Relaxed crystal structures

TbNiSb2 (P4/nmm), relaxed in r2SCAN:
{"group": "P4/nmm", "origin": 2, "cell": {"a": 4.347, "c": 9.434}, "sites": [["Tb", "2c", 0.25, 0.25, 0.24], ["Ni", "2a", 0.75, 0.25, 0], ["Sb", "2b", 0.75, 0.25, 0.5], ["Sb", "2c", 0.25, 0.25, 0.863]]}

TbNiSb (P63/mmc), relaxed in r2SCAN:
{"group": "P6_3/mmc", "cell": {"a": 4.303, "c": 7.907}, "sites": [["Tb", "2a", 0, 0, 0], ["Ni", "2c", "1/3", "2/3", 0.25], ["Sb", "2d", "1/3", "2/3", 0.75]]}

TbNi2Sb2 (I4/mmm), relaxed in r2SCAN:
{"group": "I4/mmm", "cell": {"a": 4.282, "c": 10.596}, "sites": [["Tb", "2a", 0, 0, 0], ["Ni", "4d", 0, 0.5, 0.25], ["Sb", "4e", 0, 0, 0.3664]]}

Tb3Ni2Sb2As (R3m), relaxed in r2SCAN:
{"group": "R3m", "cell": {"a": 4.229, "c": 34.053}, "sites": [["Tb", "3a", 0, 0, 0], ["Tb", "3a", 0, 0, 0.1181], ["Tb", "3a", 0, 0, 0.2254], ["Ni", "3a", 0, 0, 0.7166], ["Ni", "3a", 0, 0, 0.5054], ["Sb", "3a", 0, 0, 0.3932], ["Sb", "3a", 0, 0, 0.6129], ["As", "3a", 0, 0, 0.8381]]}

LiTbNiSb2 (P4/nmm), relaxed in r2SCAN:
{"group": "P4/nmm", "origin": 2, "cell": {"a": 4.354, "c": 11.178}, "sites": [["Tb", "2c", 0.25, 0.25, 0.2734], ["Li", "2a", 0.75, 0.25, 0], ["Ni", "2c", 0.25, 0.25, 0.6195], ["Sb", "2b", 0.75, 0.25, 0.5], ["Sb", "2c", 0.25, 0.25, 0.843]]}

LaTbNi4Sb4 (P4mm), relaxed in r2SCAN:
{"group": "P4mm", "cell": {"a": 4.448, "c": 9.974}, "sites": [["Tb", "1a", 0, 0, 0.229], ["La", "1b", 0.5, 0.5, 0.7568], ["Ni", "2c", 0.5, 0, 0.0033], ["Ni", "1b", 0.5, 0.5, 0.3738], ["Ni", "1a", 0, 0, 0.6206], ["Sb", "1b", 0.5, 0.5, 0.1267], ["Sb", "2c", 0.5, 0, 0.4932], ["Sb", "1a", 0, 0, 0.8742]]}

Tb2Ni3Sb4 (P-4m2), relaxed in r2SCAN:
{"group": "P-4m2", "cell": {"a": 4.383, "c": 9.836}, "sites": [["Tb", "2g", 0, 0.5, 0.2264], ["Ni", "1a", 0, 0, 0], ["Ni", "2g", 0, 0.5, 0.6298], ["Sb", "1c", 0.5, 0.5, 0.5], ["Sb", "1d", 0, 0, 0.5], ["Sb", "2g", 0, 0.5, 0.8813]]}

Tb2NiSb4 (P-4m2), relaxed in r2SCAN:
{"group": "P-4m2", "cell": {"a": 4.315, "c": 9.389}, "sites": [["Tb", "2g", 0, 0.5, 0.2356], ["Ni", "1a", 0, 0, 0], ["Sb", "1c", 0.5, 0.5, 0.5], ["Sb", "1d", 0, 0, 0.5], ["Sb", "2g", 0, 0.5, 0.8724]]}

TbZrNiSb4 (Pmm2), relaxed in r2SCAN:
{"group": "Pmm2", "cell": {"a": 4.28, "b": 4.263, "c": 9.071}, "sites": [["Zr", "1b", 0, 0.5, 0.232], ["Tb", "1c", 0.5, 0, 0.7617], ["Ni", "1a", 0, 0, 0.0083], ["Sb", "1d", 0.5, 0.5, 0.4844], ["Sb", "1a", 0, 0, 0.4852], ["Sb", "1c", 0.5, 0, 0.1385], ["Sb", "1b", 0, 0.5, 0.8703]]}
